Relaxed structures: Hf4RhZn

In Hf4RhZn, one Hf atom in 16 (13-fold site) was replaced by Ti or Nb. All runs used one cell of 24 atoms, in which the atoms and the lattice relaxed.

Hf4RhZn (P4/mmm), relaxed in PBEsol:
{"group": "P4/mmm", "cell": {"a": 3.23, "c": 10.699}, "sites": [["Hf", "2g", 0, 0, 0.3386], ["Hf", "2h", 0.5, 0.5, 0.1517], ["Rh", "1a", 0, 0, 0], ["Zn", "1d", 0.5, 0.5, 0.5]]}

Hf4RhZn (P4/mmm), relaxed in r2SCAN+D3(BJ):
{"group": "P4/mmm", "cell": {"a": 3.237, "c": 10.751}, "sites": [["Hf", "2g", 0, 0, 0.3385], ["Hf", "2h", 0.5, 0.5, 0.1518], ["Rh", "1a", 0, 0, 0], ["Zn", "1d", 0.5, 0.5, 0.5]]}

Hf4RhZn (P4/mmm), relaxed in HSE06:
{"group": "P4/mmm", "cell": {"a": 3.256, "c": 10.953}, "sites": [["Hf", "2g", 0, 0, 0.335], ["Hf", "2h", 0.5, 0.5, 0.15], ["Rh", "1a", 0, 0, 0], ["Zn", "1d", 0.5, 0.5, 0.5]]}

Ti substituting for Hf (13-fold site) in Hf4RhZn (P4/mmm), 1 in 16, relaxed in r2SCAN:
{"group": "I4mm", "cell": {"a": 6.477, "c": 21.575}, "sites": [["Hf", "2a", 0, 0, 0.176], ["Hf", "2a", 0, 0, 0.6746], ["Hf", "2a", 0, 0, 0.8256], ["Hf", "4b", 0, 0.5, 0.1747], ["Hf", "4b", 0, 0.5, 0.3251], ["Hf", "8c", 0.2473, 0.2473, 0.4178], ["Hf", "8c", 0.2491, 0.2491, 0.0809], ["Rh", "8c", 0.2475, 0.2475, 0.2513], ["Ti", "2a", 0, 0, 0.3271], ["Zn", "2a", 0, 0, 0.5007], ["Zn", "2a", 0, 0, 0.9978], ["Zn", "4b", 0, 0.5, 0.4992]]}

Ti substituting for Hf (13-fold site) in Hf4RhZn (P4/mmm), 1 in 16, relaxed in PBEsol:
{"group": "I4mm", "cell": {"a": 6.433, "c": 21.348}, "sites": [["Hf", "2a", 0, 0, 0.1757], ["Hf", "2a", 0, 0, 0.6745], ["Hf", "2a", 0, 0, 0.8259], ["Hf", "4b", 0, 0.5, 0.1745], ["Hf", "4b", 0, 0.5, 0.3253], ["Hf", "8c", 0.247, 0.247, 0.418], ["Hf", "8c", 0.2491, 0.2491, 0.0807], ["Rh", "8c", 0.2472, 0.2472, 0.2514], ["Ti", "2a", 0, 0, 0.327], ["Zn", "2a", 0, 0, 0.5008], ["Zn", "2a", 0, 0, 0.9976], ["Zn", "4b", 0, 0.5, 0.4992]]}

Ti substituting for Hf (13-fold site) in Hf4RhZn (P4/mmm), 1 in 16, relaxed in r2SCAN+D3(BJ):
{"group": "I4mm", "cell": {"a": 6.449, "c": 21.442}, "sites": [["Hf", "2a", 0, 0, 0.1757], ["Hf", "2a", 0, 0, 0.6744], ["Hf", "2a", 0, 0, 0.8259], ["Hf", "4b", 0, 0.5, 0.1745], ["Hf", "4b", 0, 0.5, 0.3253], ["Hf", "8c", 0.2472, 0.2472, 0.418], ["Hf", "8c", 0.2491, 0.2491, 0.0807], ["Rh", "8c", 0.2475, 0.2475, 0.2514], ["Ti", "2a", 0, 0, 0.3273], ["Zn", "2a", 0, 0, 0.5007], ["Zn", "2a", 0, 0, 0.9977], ["Zn", "4b", 0, 0.5, 0.4992]]}

Ti substituting for Hf (13-fold site) in Hf4RhZn (P4/mmm), 1 in 16, relaxed in HSE06:
{"group": "I4mm", "cell": {"a": 6.481, "c": 21.863}, "sites": [["Hf", "2a", 0, 0, 0.1767], ["Hf", "2a", 0, 0, 0.6752], ["Hf", "2a", 0, 0, 0.825], ["Hf", "4b", 0, 0.5, 0.1753], ["Hf", "4b", 0, 0.5, 0.3243], ["Hf", "8c", 0.247, 0.247, 0.4162], ["Hf", "8c", 0.2491, 0.2491, 0.0824], ["Rh", "8c", 0.2475, 0.2475, 0.2513], ["Ti", "2a", 0, 0, 0.327], ["Zn", "2a", 0, 0, 0.5005], ["Zn", "2a", 0, 0, 0.9978], ["Zn", "4b", 0, 0.5, 0.4992]]}

Nb substituting for Hf (13-fold site) in Hf4RhZn (P4/mmm), 1 in 16, relaxed in r2SCAN:
{"group": "I4mm", "cell": {"a": 6.5, "c": 21.483}, "sites": [["Hf", "2a", 0, 0, 0.175], ["Hf", "2a", 0, 0, 0.6742], ["Hf", "2a", 0, 0, 0.825], ["Hf", "4b", 0, 0.5, 0.1742], ["Hf", "4b", 0, 0.5, 0.325], ["Hf", "8c", 0.2489, 0.2489, 0.4185], ["Hf", "8c", 0.2496, 0.2496, 0.0804], ["Nb", "2a", 0, 0, 0.3297], ["Rh", "8c", 0.2478, 0.2478, 0.2513], ["Zn", "2a", 0, 0, 0.5001], ["Zn", "2a", 0, 0, 0.9986], ["Zn", "4b", 0, 0.5, 0.4993]]}

Nb substituting for Hf (13-fold site) in Hf4RhZn (P4/mmm), 1 in 16, relaxed in PBEsol:
{"group": "I4mm", "cell": {"a": 6.458, "c": 21.245}, "sites": [["Hf", "2a", 0, 0, 0.1749], ["Hf", "2a", 0, 0, 0.6741], ["Hf", "2a", 0, 0, 0.8253], ["Hf", "4b", 0, 0.5, 0.1741], ["Hf", "4b", 0, 0.5, 0.3252], ["Hf", "8c", 0.2487, 0.2487, 0.4187], ["Hf", "8c", 0.2494, 0.2494, 0.0802], ["Nb", "2a", 0, 0, 0.3293], ["Rh", "8c", 0.2479, 0.2479, 0.2512], ["Zn", "2a", 0, 0, 0.5005], ["Zn", "2a", 0, 0, 0.9984], ["Zn", "4b", 0, 0.5, 0.4993]]}

Nb substituting for Hf (13-fold site) in Hf4RhZn (P4/mmm), 1 in 16, relaxed in r2SCAN+D3(BJ):
{"group": "I4mm", "cell": {"a": 6.474, "c": 21.346}, "sites": [["Hf", "2a", 0, 0, 0.1747], ["Hf", "2a", 0, 0, 0.674], ["Hf", "2a", 0, 0, 0.8253], ["Hf", "4b", 0, 0.5, 0.174], ["Hf", "4b", 0, 0.5, 0.3253], ["Hf", "8c", 0.249, 0.249, 0.4188], ["Hf", "8c", 0.2496, 0.2496, 0.0801], ["Nb", "2a", 0, 0, 0.3298], ["Rh", "8c", 0.2479, 0.2479, 0.2512], ["Zn", "2a", 0, 0, 0.5001], ["Zn", "2a", 0, 0, 0.9986], ["Zn", "4b", 0, 0.5, 0.4993]]}

Nb substituting for Hf (13-fold site) in Hf4RhZn (P4/mmm), 1 in 16, relaxed in HSE06:
{"group": "I4mm", "cell": {"a": 6.502, "c": 21.769}, "sites": [["Hf", "2a", 0, 0, 0.1757], ["Hf", "2a", 0, 0, 0.6748], ["Hf", "2a", 0, 0, 0.8244], ["Hf", "4b", 0, 0.5, 0.1747], ["Hf", "4b", 0, 0.5, 0.3242], ["Hf", "8c", 0.2486, 0.2486, 0.417], ["Hf", "8c", 0.2495, 0.2495, 0.0818], ["Nb", "2a", 0, 0, 0.3294], ["Rh", "8c", 0.2473, 0.2473, 0.2515], ["Zn", "2a", 0, 0, 0.5001], ["Zn", "2a", 0, 0, 0.9985], ["Zn", "4b", 0, 0.5, 0.4992]]}
